Relaxed crystal structures

Fe4CrO8 (C2/m), relaxed in r2SCAN+U:
{"group": "C2/m", "cell": {"a": 9.984, "b": 5.851, "c": 5.891, "beta": 124.58}, "sites": [["Cr", "2a", 0, 0, 0], ["Fe", "4f", 0.25, 0.25, 0.5], ["Fe", "4i", 0.6253, 0, 0.8933], ["O", "8j", 0.4933, 0.7334, 0.7704], ["O", "4i", 0.2423, 0, 0.2492], ["O", "4i", 0.2562, 0, 0.7293]]}

CuFe4CrO8 (C2/m), relaxed in r2SCAN+U:
{"group": "C2/m", "cell": {"a": 10.156, "b": 5.9, "c": 6.063, "beta": 125.85}, "sites": [["Cr", "2a", 0, 0, 0], ["Cu", "2c", 0, 0, 0.5], ["Fe", "4f", 0.25, 0.25, 0.5], ["Fe", "4i", 0.6305, 0, 0.8919], ["O", "8j", 0.4934, 0.741, 0.7629], ["O", "4i", 0.2422, 0, 0.2476], ["O", "4i", 0.2355, 0, 0.7251]]}

Fe4CrO8 (R3m), relaxed in r2SCAN+U:
{"group": "R3m", "cell": {"a": 5.929, "c": 14.027}, "sites": [["Cr", "3a", 0, 0, 0.378], ["Fe", "3a", 0, 0, 0.6163], ["Fe", "9b", 0.8293, 0.1707, 0.1667], ["O", "3a", 0, 0, 0.2455], ["O", "3a", 0, 0, 0.7526], ["O", "9b", 0.1716, 0.8284, 0.0868], ["O", "9b", 0.837, 0.163, 0.9061]]}

Fe5CrO8 (C2/m), relaxed in r2SCAN+U:
{"group": "C2/m", "cell": {"a": 10.294, "b": 5.9, "c": 5.958, "beta": 124.51}, "sites": [["Cr", "2a", 0, 0, 0], ["Fe", "2c", 0, 0, 0.5], ["Fe", "4f", 0.25, 0.25, 0.5], ["Fe", "4i", 0.6321, 0, 0.8857], ["O", "8j", 0.5024, 0.7329, 0.757], ["O", "4i", 0.2361, 0, 0.246], ["O", "4i", 0.2375, 0, 0.7368]]}

Fe3CrO6 (Cm), relaxed in r2SCAN+U:
{"group": "Cm", "cell": {"a": 10.167, "b": 5.922, "c": 8.722, "beta": 123.37}, "sites": [["Fe", "2a", 0.212, 0, 0.09], ["Fe", "2a", 0.85, 0, 0.7551], ["Fe", "2a", 0.6154, 0, 0.2614], ["Fe", "2a", 0.9017, 0, 0.1537], ["Fe", "2a", 0.2331, 0, 0.5122], ["Fe", "2a", 0.568, 0, 0.8712], ["Cr", "4b", -0.0144, 0.2471, 0.5098], ["O", "2a", -0.0026, 0, 0.0082], ["O", "4b", 0.2394, 0.2763, 0.0129], ["O", "2a", 0.4941, 0, 1.0188], ["O", "2a", 0.3311, 0, 0.3584], ["O", "2a", 0.8381, 0, 0.3536], ["O", "4b", 0.5664, 0.2671, 0.3449], ["O", "2a", 0.6301, 0, 0.658], ["O", "4b", 0.9026, 0.2649, 0.6686], ["O", "2a", 0.1261, 0, 0.6378]]}
